Relaxed structures: amorphous In43Ga31Zn26 oxide

A learned potential made each cell by melting and quenching, and DFT then relaxed it at 0 K.

A cell of the glass, with its volume free (Ga13In19O59Zn11), relaxed in r2SCAN+rVV10:
102
Lattice="10.8366 0 0 0 10.8366 0 0 0 10.8366" pbc="T T T"
Zn 3.643 1.953 0.037
O 7.652 7.204 0.066
O 5.382 5.758 0.167
O 0.152 10.703 0.192
O 3.149 10.31 0.251
In 7.328 5.07 0.43
O 1.849 1.806 0.527
O 1.358 4.485 0.582
In 6.406 1.747 0.754
In 3.633 4.746 0.824
Ga 3.256 8.414 0.879
Zn 0.97 6.332 0.97
In 9.496 0.949 1.248
O 9.944 3.064 1.176
Ga 1.72 0.046 1.402
O 2.873 6.601 1.416
O 4.692 2.877 1.513
In 7.023 8.912 1.621
O 1.706 9.045 1.923
In 0.922 3.001 2.16
O 4.672 8.343 2.21
In 10.546 8.475 2.293
O 8.93 9.86 2.264
O 7.879 2.01 2.38
O 7.665 4.993 2.378
O 6.044 10.813 2.383
O 10.733 6.45 2.593
O 0.402 0.898 2.725
O 3.013 0.576 2.915
O 2.562 4.107 2.954
Zn 8.869 3.657 3.08
Zn 3.882 6.69 3.219
O 7.347 7.694 3.284
In 3.753 2.53 3.483
In 4.375 9.935 3.472
Ga 6.842 1.132 3.619
Ga 6.964 5.881 3.836
O 10.71 3.581 3.978
In 0.844 5.479 4.207
Zn 9.361 10.612 4.239
O 5.168 5.777 4.342
O 10.818 9.302 4.278
O 5.522 2.156 4.368
O 2.348 6.865 4.369
In 1.445 0.095 4.473
O 7.701 4.263 4.771
Zn 7.236 8.593 4.948
O 7.874 0.676 5.034
O 2.938 9.591 5.124
O 5.68 9.779 5.163
O 2.521 1.87 5.279
O 10.006 6.076 5.508
Zn 10.232 7.989 5.597
O 10.678 0.856 5.724
Zn 6.233 3.302 5.737
O 7.28 6.66 5.821
Ga 2.377 7.914 5.846
In 0.432 2.855 5.977
O 8.705 9.089 6.146
O 1.403 4.725 6.288
Ga 8.475 5.12 6.259
Zn 6.682 0.568 6.632
In 5.353 6.178 6.595
Ga 4.621 9.468 6.655
O 3.996 7.744 6.756
Ga 3.402 1.457 6.886
O 0.896 7.639 6.873
O 5.224 1.923 7.022
O 9.704 3.866 7.025
O 4.345 4.528 7.264
Ga 0.112 5.897 7.3
In 9.697 10.593 7.266
O 7.064 4.074 7.396
Zn 7.843 7.918 7.603
O 3.499 10.588 7.63
O 2.062 2.267 7.919
O 6.127 9.903 7.893
O 8.11 0.949 8.011
O 9.288 6.591 8.006
In 2.489 4.378 8.156
O 6.31 6.984 8.334
O 0.597 10.323 8.323
In 8.539 3.004 8.591
In 5.425 3.305 8.696
O 0.802 5.241 8.938
O 8.868 9.181 8.926
O 10.387 2.522 9.388
Ga 7.472 10.334 9.36
In 1.062 1.142 9.455
In 4.465 10.108 9.499
O 3.661 3.719 9.81
Zn 10.774 9.214 9.76
O 5.142 1.273 9.891
Ga 9.197 6.872 9.857
Ga 5.745 7.355 10.034
O 3.983 8.058 9.989
O 6.998 3.285 10.132
O 9.147 5.011 10.184
Ga 10.731 4.068 10.364
O 6.261 9.313 10.511
O 7.931 0.603 10.765
O 10.623 7.63 10.831

A cell of the glass, with its volume free (Ga13In17O56Zn11), relaxed in r2SCAN+rVV10:
97
Lattice="10.8545 0 0 0 10.8545 0 0 0 10.8545" pbc="T T T"
In 6.121 0.464 0.089
Zn 9.94 3.993 0.141
In 3.962 8.518 0.068
O 3.31 4.582 0.31
O 9.644 0.127 0.515
O 10.494 5.772 0.475
O 2.395 7.294 0.84
Zn 3.675 2.797 0.877
In 0.532 1.296 1
In 6.837 3.605 1.119
O 6.398 5.583 1.202
Ga 6.936 7.34 1.297
O 2.458 1.508 1.494
In 4.353 5.6 1.786
O 5.181 7.782 1.753
O 6.709 10.338 1.763
O 8.936 4.326 1.934
O 3.342 9.73 2.001
Ga 9.633 6.026 2.122
O 8.599 7.602 2.125
In 8.457 0.587 2.187
O 4.921 3.542 2.323
O 10.226 1.755 2.664
O 7.274 2.209 2.652
In 2.236 8.063 2.837
Zn 2.928 0.559 3.101
O 0.211 6.812 3.096
In 5.138 9.512 3.096
O 3.196 6.253 3.33
In 9.896 8.495 3.647
O 0.929 9.465 3.738
Zn 5.49 2.437 3.839
In 8.567 3.496 3.826
O 9.002 10.37 3.856
O 4.79 0.575 4.024
O 9 5.535 4.295
O 6.459 8.548 4.374
In 10.696 0.875 4.531
O 1.884 1.326 4.584
O 3.604 8.678 4.697
Zn 0.123 5.658 4.768
O 1.632 4.403 4.992
O 6.848 3.286 5.138
Ga 2.774 5.874 5.053
Zn 7.586 9.828 5.089
O 9.603 2.52 5.33
Ga 2.299 2.796 5.639
O 4.151 2.765 5.612
O 9.087 8.102 5.595
O 1.461 7.045 5.69
In 5.2 7.789 5.84
In 1.775 9.251 5.802
Zn 4.322 0.732 5.917
Ga 8.525 6.31 5.936
O 4.227 5.964 6.135
O 10.818 10.468 6.123
O 7.792 0.142 6.536
Zn 7.873 2.095 6.505
In 5.504 4.315 6.454
O 6.815 6.214 6.586
O 10.06 5.511 6.73
Zn 10.413 3.576 6.837
O 3.042 10.489 6.875
Ga 9.701 9.296 6.955
O 1.281 2.775 7.226
Zn 0.64 6.6 7.481
O 5.867 8.769 7.545
O 0.451 8.534 7.64
O 5.277 0.728 7.789
O 6.535 3.075 7.899
O 9.151 2.72 8.034
Ga 6.818 10.327 7.992
O 4.124 3.972 8.119
O 8.487 8.931 8.265
Ga 3.737 10.585 8.606
Ga 4.878 2.397 8.741
In 6.7 7.16 8.747
Ga 1.38 1.905 8.839
Ga 7.904 3.844 8.885
O 0.275 0.377 9.052
O 1.519 6.133 9.086
O 3.148 1.485 9.201
O 7.94 5.59 9.201
Ga 0.892 9.499 9.158
In 3.445 5.446 9.317
O 2.638 9.311 9.442
O 7.662 0.213 9.534
Zn 9.331 1.377 9.507
O 4.77 6.96 9.631
O 5 10.024 9.922
O 0.36 2.679 10.276
In 8.912 9.274 10.321
O 8.273 2.972 10.532
O 0.004 8.512 10.463
O 5.414 2.383 10.609
O 7.252 8.153 10.552
Ga 0.916 6.866 10.68

A cell of the glass, with its volume free (Ga13In19O59Zn11), relaxed in r2SCAN+rVV10:
102
Lattice="10.8884 0 0 0 10.8884 0 0 0 10.8884" pbc="T T T"
O 1.399 0.223 0.046
In 1.82 3.901 0.367
Zn 6.515 9.098 0.435
O 3.898 3.761 0.49
O 10.414 4.083 0.493
O 10.027 9.497 0.535
Ga 4.42 2.017 0.677
O 1.644 5.942 0.726
O 6.915 0.192 0.819
O 2.033 8.487 0.83
Zn 4.874 5.365 0.881
O 9.166 6.79 0.982
In 8.995 0.25 1.184
O 6.733 4.919 1.2
Zn 10.689 5.789 1.401
In 3.487 9.901 1.516
O 3.258 1.041 1.734
Ga 2.787 7.021 1.747
Ga 1.35 0.993 1.819
Zn 0.38 8.879 1.959
O 1.361 2.843 2.096
O 5.632 2.055 2.208
Zn 10.133 3.199 2.19
O 7.075 8.496 2.182
O 10.42 1.181 2.337
O 4.508 6.747 2.392
Ga 8.578 7.527 2.554
Ga 6.461 0.376 2.746
Ga 7.248 4.62 2.941
O 1.578 10.222 2.891
O 4.977 10.004 3.135
O 0.118 5.126 3.184
O 8.294 10.836 3.201
O 8.608 3.461 3.343
O 3.387 4.319 3.326
O 10.112 8.146 3.389
Ga 4.666 3.016 3.5
O 2.094 7.395 3.453
O 7.655 6.307 3.674
In 5.738 7.878 3.722
In 1.535 3.757 3.994
Zn 9.778 0.995 4.205
O 5.974 4.098 4.193
Zn 3.354 6.038 4.257
In 0.412 6.707 4.552
O 3.829 1.827 4.692
Ga 1.538 9.755 4.689
O 6.422 0.458 4.791
Zn 7.975 9.876 4.841
Ga 4.62 0.096 4.93
O 0.088 2.65 4.863
O 3.297 9.778 5.302
In 9.132 3.778 5.391
O 4.637 6.921 5.369
O 7.029 8.311 5.396
O 1.857 5.279 5.534
O 0.188 10.793 5.468
O 9.834 5.751 5.738
Zn 8.105 6.72 5.653
Zn 5.503 5.163 5.778
O 8.821 1.761 5.866
O 1.126 8.302 5.911
O 7.37 4.944 6.475
Ga 3.928 2.252 6.555
In 0.118 1.682 6.748
O 8.571 10.111 6.705
In 3.385 8.328 6.786
O 4.941 0.75 6.909
In 7.164 0.999 6.87
O 4.335 4.014 6.887
O 2.195 2.281 7.203
In 10.546 9.309 7.15
O 10.216 3.511 7.511
In 2.422 4.729 7.473
O 9.126 7.607 7.497
In 10.097 5.77 7.846
O 5.277 8.435 7.894
In 7.388 8.735 7.87
O 3.31 6.692 8.075
Ga 7.089 4.31 8.205
O 2.866 9.995 8.284
O 0.109 0.207 8.386
O 7.038 2.509 8.374
O 6.87 10.654 8.697
O 1.009 5.529 8.794
In 4.797 10.389 8.933
O 0.495 8.453 9.037
In 2.218 1.034 9.079
Ga 5.055 7.003 9.148
O 8.682 4.881 9.174
O 6.021 5.406 9.213
O 1.282 2.798 9.634
In 10.047 3.109 9.593
O 4.268 1.375 9.834
In 2.002 7.194 9.784
Zn 7.202 1.272 9.92
O 6.924 7.839 9.861
Ga 0.242 9.991 10.024
O 9.023 1.558 10.443
In 7.71 6.044 10.62
O 3.97 6.734 10.629
O 4.711 9.484 10.833

A cell of the glass, with its volume free (Ga14In18O59Zn11), relaxed in r2SCAN+rVV10:
102
Lattice="10.9421 0 0 0 10.9421 0 0 0 10.9421" pbc="T T T"
O 0.831 10.109 0.011
O 1.651 4.364 0.127
In 9.874 0.37 0.224
Ga 5.346 0.773 0.323
O 4.568 2.443 0.293
Ga 2.348 0.181 0.368
O 9.766 5.241 0.493
O 0.887 7.444 0.733
O 8.232 10.086 0.781
O 9.556 2.365 0.945
Zn 4.689 8.56 0.889
Zn 2.902 3.089 1.045
O 4.03 10.491 0.968
O 7.38 7.215 1.068
O 1.648 1.61 1.305
O 7.029 4.452 1.291
O 6.637 1.223 1.536
O 4.708 6.69 1.513
In 0.607 5.632 1.561
Zn 8.492 5.752 1.828
Zn 0.364 8.908 1.761
Zn 6.249 3.024 2.314
O 5.874 9.288 2.408
O 10.428 10.491 2.38
Ga 7.301 10.617 2.356
O 4.091 3.857 2.618
Ga 3.919 5.731 2.848
O 2.301 9.407 2.758
In 9.424 2.945 2.98
In 1.201 0.521 3.104
O 10.58 4.669 3.16
O 2.1 5.974 3.162
In 6.517 7.434 3.201
In 4.189 10.4 3.27
O 3.113 1.175 3.568
O 8.158 6.305 3.597
O 10.702 7.907 3.669
O 7.557 2.946 3.788
O 10.736 1.797 4.007
O 8.016 10.238 4.019
O 5.855 0.633 4.064
Ga 3.685 2.789 4.101
O 4.818 6.573 4.217
In 1.767 7.912 4.155
Zn 1.093 4.686 4.442
In 9.942 9.782 4.502
O 2.158 3.273 5.112
In 9.56 6.592 5.051
O 0.968 10.401 5.093
O 4.4 9.578 5.167
Ga 6.337 10.118 5.193
O 6.577 8.253 5.305
In 6.718 2.102 5.508
O 4.865 3.108 5.457
Ga 4.549 7.746 5.683
O 0.376 5.82 5.827
In 0.557 1.638 5.879
O 2.658 7.754 5.947
O 9.368 8.492 6.162
O 8.264 5.825 6.544
Zn 2.361 9.684 6.523
O 6.542 0.285 6.684
O 9.957 0.608 6.902
In 3.316 3.071 6.929
O 2.216 1.198 7.085
O 10.775 3.232 7.078
O 7.883 2.641 7.164
In 7.322 7.547 7.183
Ga 0.541 4.913 7.425
O 5.203 7.15 7.355
O 2.321 4.535 7.949
O 3.777 9.622 7.91
In 9.754 9.68 7.857
In 7.826 4.513 8.038
Ga 9.54 2.078 8.128
O 0.943 9.76 8.142
O 4.752 2.325 8.17
Ga 7.144 0.158 8.412
Zn 4.287 0.425 8.385
O 7.622 9.264 8.358
Ga 1.376 0.594 8.662
Ga 4.325 8.077 8.708
O 0.446 5.995 8.96
O 8.698 0.67 9.241
O 7.711 6.47 9.224
O 9.349 3.66 9.295
O 0.089 1.589 9.523
O 2.809 7.306 9.48
O 5.809 0.136 9.647
Ga 2.435 5.455 9.59
O 9.809 8.369 9.612
O 2.858 0.82 9.7
Ga 4.945 3.33 9.66
O 6.654 3.98 9.677
In 0.979 8.264 9.729
Zn 9.628 6.272 9.78
O 4.214 4.988 10.028
O 5.522 8.054 10.15
In 7.735 8.525 10.401
Zn 10.927 3.32 10.546
In 6.034 5.904 10.848
Zn 8.178 3.489 10.929

A cell of the glass, with its volume free (Ga13In19O59Zn11), relaxed in r2SCAN+rVV10:
102
Lattice="10.8473 0 0 0 10.8473 0 0 0 10.8473" pbc="T T T"
O 10.081 0.652 0.213
O 7.333 0.266 0.303
In 6.867 7.195 0.28
O 9.075 2.997 0.363
In 10.64 6.894 0.423
O 4.772 7.453 0.385
O 4.057 4.528 0.458
Zn 0.655 10.22 0.46
O 5.932 2.675 0.621
Zn 8.688 4.741 0.886
In 8.734 9.734 0.948
O 1.267 3.027 1.146
In 5.419 0.663 1.204
O 6.726 5.185 1.232
O 1.692 6.437 1.182
O 3.649 1.75 1.724
In 3.716 6.375 1.774
In 9.969 1.885 1.969
Ga 4.435 3.381 2.039
O 10.091 5.482 2.102
O 7.618 8.148 2.083
O 3.069 8.653 2.114
O 10.587 8.377 2.187
O 0.869 0.256 2.304
In 1.139 4.682 2.641
Ga 2.051 1.642 2.663
Ga 1.459 7.879 2.688
O 3.241 4.56 2.898
O 9.128 10.712 2.86
Zn 9.198 7.058 3.038
O 6.027 10.813 3.039
Ga 6.456 5.175 3.065
O 8.537 2.55 3.312
O 5.247 6.622 3.297
O 5.691 3.537 3.431
In 6.078 8.786 3.487
O 0.683 2.703 3.599
Ga 10.715 10.16 3.669
Zn 7.626 0.884 3.813
Zn 3.122 9.766 3.801
O 1.774 6.434 3.888
O 7.905 5.664 4.049
O 2.925 0.786 4.16
O 1.258 9.067 4.265
Zn 8.494 3.857 4.693
O 9.705 7.518 4.848
O 4.408 8.748 4.822
In 4.026 6.424 5.064
O 7.348 8.979 5.1
Zn 5.304 3.249 5.323
O 10.675 0.318 5.373
Ga 0.196 2.189 5.358
In 0.764 7.348 5.548
In 7.869 7.074 5.705
O 7.586 0.943 5.766
Ga 3.1 1.109 5.939
O 4.003 4.574 5.99
O 9.814 3.346 6.054
O 7.025 3.824 6.114
O 1.796 2.383 6.272
O 5.809 6.779 6.38
O 2.765 7.368 6.442
O 4.713 1.803 6.477
Ga 7.339 10.162 6.515
O 0.809 5.545 6.754
Zn 7.99 2.306 7.014
In 4.231 8.825 7.002
Ga 10.583 10.256 7.052
O 2.924 10.546 7.146
In 2.349 4.165 7.166
O 0.322 8.513 7.357
O 8.848 9.755 7.549
In 6.423 5.174 7.58
O 8.47 6.241 7.553
O 5.97 9.696 7.675
In 10.045 4.75 7.88
O 0.43 0.624 8.278
Ga 5.007 1.948 8.312
In 1.717 7.098 8.319
O 8.754 3.127 8.569
O 6.664 1.199 8.747
O 5.5 3.658 8.745
Ga 2.247 0.364 8.764
In 9.233 7.961 8.783
O 0.763 3.533 8.909
O 2.878 5.269 8.922
O 3.448 8.129 8.915
O 3.237 1.974 9.038
O 10.836 6.426 9.203
O 6.14 5.907 9.536
Zn 4.306 6.504 9.481
Ga 6.484 10.262 9.463
In 10.293 2.052 9.551
O 7.53 8.768 9.895
In 2.382 3.617 10.289
O 2.173 10.217 10.269
Zn 7.551 2.078 10.369
O 4.882 10.419 10.387
Ga 5.755 4.287 10.513
O 10.223 8.843 10.496
O 8.719 6.367 10.645
Zn 3.602 9.04 10.823
